Relaxed surfaces of K2Na5 (R-3m)

Miller indices refer to the conventional cell with roughly a = 7.4 Å, c = 126.0 Å. A slab's termination, or an adsorbate's site, needn't be the most stable one. Unless it was free, the lattice is the bulk crystal's, which may come from another functional.

A (0001) slab (12 K and 30 Na atoms), relaxed in r2SCAN with the first 21 atoms held:
42
Lattice="7.4187 0 0 -3.7094 6.4248 0 0 0 55.8136" pbc="T T F"
K 0 0 6.585
Na 0 4.283 7.333
K 3.709 2.142 8.161
Na 0 2.147 10.382
Na -1.85 5.351 10.382
Na 1.85 5.351 10.382
K 3.709 2.142 12.677
Na 0 0 13.439
K 0 4.283 14.321
Na 1.857 1.072 16.503
Na 5.561 1.072 16.503
Na 3.709 4.28 16.503
Na 0 0 19.485
Na 3.709 2.142 19.476
K 0 4.283 19.481
Na 1.853 1.07 22.456
Na 5.566 1.07 22.456
Na 3.709 4.286 22.456
K 0 4.283 24.642
Na 3.709 2.142 25.519
K 0 0 26.279
Na 3.709 0 28.583
Na -1.855 3.212 28.583
Na 1.855 3.212 28.583
K 0 0 30.887
Na 0 4.283 31.646
K 3.709 2.142 32.523
Na 0 2.139 34.71
Na -1.857 5.355 34.71
Na 1.857 5.355 34.71
Na 0 0 37.681
K 3.709 2.142 37.685
Na 0 4.283 37.69
Na 0 2.145 40.663
Na -1.852 5.352 40.663
Na 1.852 5.352 40.663
K 3.709 2.142 42.845
Na 0 0 43.708
K 0 4.283 44.531
Na 1.874 1.082 46.668
Na 5.545 1.082 46.668
Na 3.709 4.261 46.668

A (0001) slab with H added as an adsorbate (1 H, 12 K and 30 Na atoms), relaxed in r2SCAN with the first 21 atoms held:
43
Lattice="7.4187 0 0 -3.7094 6.4248 0 0 0 55.8136" pbc="T T F"
Na 1.874 1.082 6.646
Na 5.545 1.082 6.646
Na 3.709 4.261 6.646
K 0 4.283 8.782
Na 0 0 9.605
K 3.709 2.142 10.469
Na 0 2.145 12.651
Na -1.852 5.352 12.651
Na 1.852 5.352 12.651
Na 0 0 15.632
K 3.709 2.142 15.629
Na 0 4.283 15.623
Na 0 2.139 18.603
Na -1.857 5.355 18.603
Na 1.857 5.355 18.603
K 3.709 2.142 20.79
Na 0 4.283 21.667
K 0 0 22.426
Na 3.709 0 24.731
Na -1.855 3.212 24.731
Na 1.855 3.212 24.731
K 3.702 6.412 27.086
Na 3.701 2.127 27.848
K -0.012 4.264 28.732
Na 1.829 1.037 30.937
Na 5.547 1.041 30.95
Na 3.692 4.252 30.948
Na 3.662 2.087 33.999
K -0.038 4.233 34.004
Na 3.684 6.377 33.979
Na 5.508 0.999 37.013
Na 3.656 4.215 37.023
Na 1.797 0.998 37.053
K -0.053 4.21 39.274
Na 3.572 6.319 40.172
K 3.646 2.054 40.857
Na 0.139 2.077 43.145
Na -1.913 5.144 43.094
Na 1.824 5.36 43.506
K 3.829 1.859 45.432
H 1.338 5.937 45.671
Na -0.021 4.272 46.173
K 3.571 6.348 46.89

A (0001) slab with H added as an adsorbate (1 H, 12 K and 30 Na atoms), relaxed in r2SCAN with the first 21 atoms held:
43
Lattice="7.4187 0 0 -3.7094 6.4248 0 0 0 55.8136" pbc="T T F"
Na 1.874 1.082 6.646
Na 5.545 1.082 6.646
Na 3.709 4.261 6.646
K 0 4.283 8.782
Na 0 0 9.605
K 3.709 2.142 10.469
Na 0 2.145 12.651
Na -1.852 5.352 12.651
Na 1.852 5.352 12.651
Na 0 0 15.632
K 3.709 2.142 15.629
Na 0 4.283 15.623
Na 0 2.139 18.603
Na -1.857 5.355 18.603
Na 1.857 5.355 18.603
K 3.709 2.142 20.79
Na 0 4.283 21.667
K 0 0 22.426
Na 3.709 0 24.731
Na -1.855 3.212 24.731
Na 1.855 3.212 24.731
K 0 0.002 27.081
Na 3.712 2.146 27.842
K 0 4.286 28.729
Na 1.851 1.072 30.932
Na 5.564 1.073 30.938
Na 3.706 4.288 30.941
Na 0.005 0.007 33.962
Na 3.701 2.137 33.979
K 0.003 4.282 33.972
Na 1.87 1.065 37.024
Na 5.572 1.07 36.994
Na 3.726 4.277 36.997
K 0.033 4.272 39.215
Na 3.688 6.416 40.116
K 3.766 2.149 40.889
Na -1.752 5.349 43.081
Na 0.16 2.094 43.239
Na 1.877 5.369 43.352
K 3.887 2.218 45.611
Na -0.231 4.113 46.318
K 3.85 6.057 47.014
H -2.207 3.905 47.126

A (0001) slab with H added as an adsorbate (1 H, 12 K and 30 Na atoms), relaxed in r2SCAN with the first 21 atoms held:
43
Lattice="7.4187 0 0 -3.7094 6.4248 0 0 0 55.8136" pbc="T T F"
K 0 0 6.585
Na 0 4.283 7.333
K 3.709 2.142 8.161
Na 0 2.147 10.382
Na -1.85 5.351 10.382
Na 1.85 5.351 10.382
K 3.709 2.142 12.677
Na 0 0 13.439
K 0 4.283 14.321
Na 1.857 1.072 16.503
Na 5.561 1.072 16.503
Na 3.709 4.28 16.503
Na 0 0 19.485
Na 3.709 2.142 19.476
K 0 4.283 19.481
Na 1.853 1.07 22.456
Na 5.566 1.07 22.456
Na 3.709 4.286 22.456
K 0 4.283 24.642
Na 3.709 2.142 25.519
K 0 0 26.279
Na 3.711 0 28.642
Na -1.851 3.215 28.642
Na 1.855 3.214 28.642
K 0.004 0.002 30.977
Na 0.004 4.286 31.747
K 3.714 2.144 32.636
Na 0.006 2.144 34.875
Na -1.85 5.358 34.875
Na 1.862 5.358 34.875
Na 0.006 0.004 37.901
K 3.716 2.145 37.851
Na 0.007 4.287 37.928
Na 0.008 2.136 40.972
Na -1.855 5.363 40.972
Na 1.87 5.363 40.972
K 3.717 2.146 43.095
Na 0.008 0.005 44.121
K 0.008 4.288 44.742
Na 1.888 1.09 47.177
Na 5.548 1.09 47.177
Na 3.718 4.259 47.177
H 3.718 2.146 47.535

A (0001) slab (12 K and 30 Na atoms), relaxed in r2SCAN with the first 21 atoms held:
42
Lattice="7.4187 0 0 -3.7094 6.4248 0 0 0 55.8136" pbc="T T F"
K 0 0 6.585
Na 0 4.283 7.333
K 3.709 2.142 8.161
Na 0 2.147 10.382
Na -1.85 5.351 10.382
Na 1.85 5.351 10.382
K 3.709 2.142 12.677
Na 0 0 13.439
K 0 4.283 14.321
Na 1.857 1.072 16.503
Na 5.561 1.072 16.503
Na 3.709 4.28 16.503
Na 0 0 19.485
Na 3.709 2.142 19.476
K 0 4.283 19.481
Na 1.853 1.07 22.456
Na 5.566 1.07 22.456
Na 3.709 4.286 22.456
K 0 4.283 24.642
Na 3.709 2.142 25.519
K 0 0 26.279
Na 3.717 0.004 28.638
Na -1.846 3.217 28.638
Na 1.862 3.217 28.638
K 0.014 0.008 30.985
Na 0.015 4.292 31.757
K 3.726 2.151 32.636
Na 0.021 2.15 34.857
Na -1.837 5.368 34.857
Na 1.881 5.369 34.855
Na 0.028 0.016 37.909
K 3.738 2.158 37.932
Na 0.029 4.3 37.924
Na 0.035 2.162 40.953
Na -1.819 5.374 40.953
Na 1.887 5.373 40.954
K 3.746 2.163 43.198
Na 0.038 0.022 44.05
K 0.038 4.305 44.886
Na 1.917 1.107 47.004
Na 5.581 1.106 47.005
Na 3.749 4.28 47.005
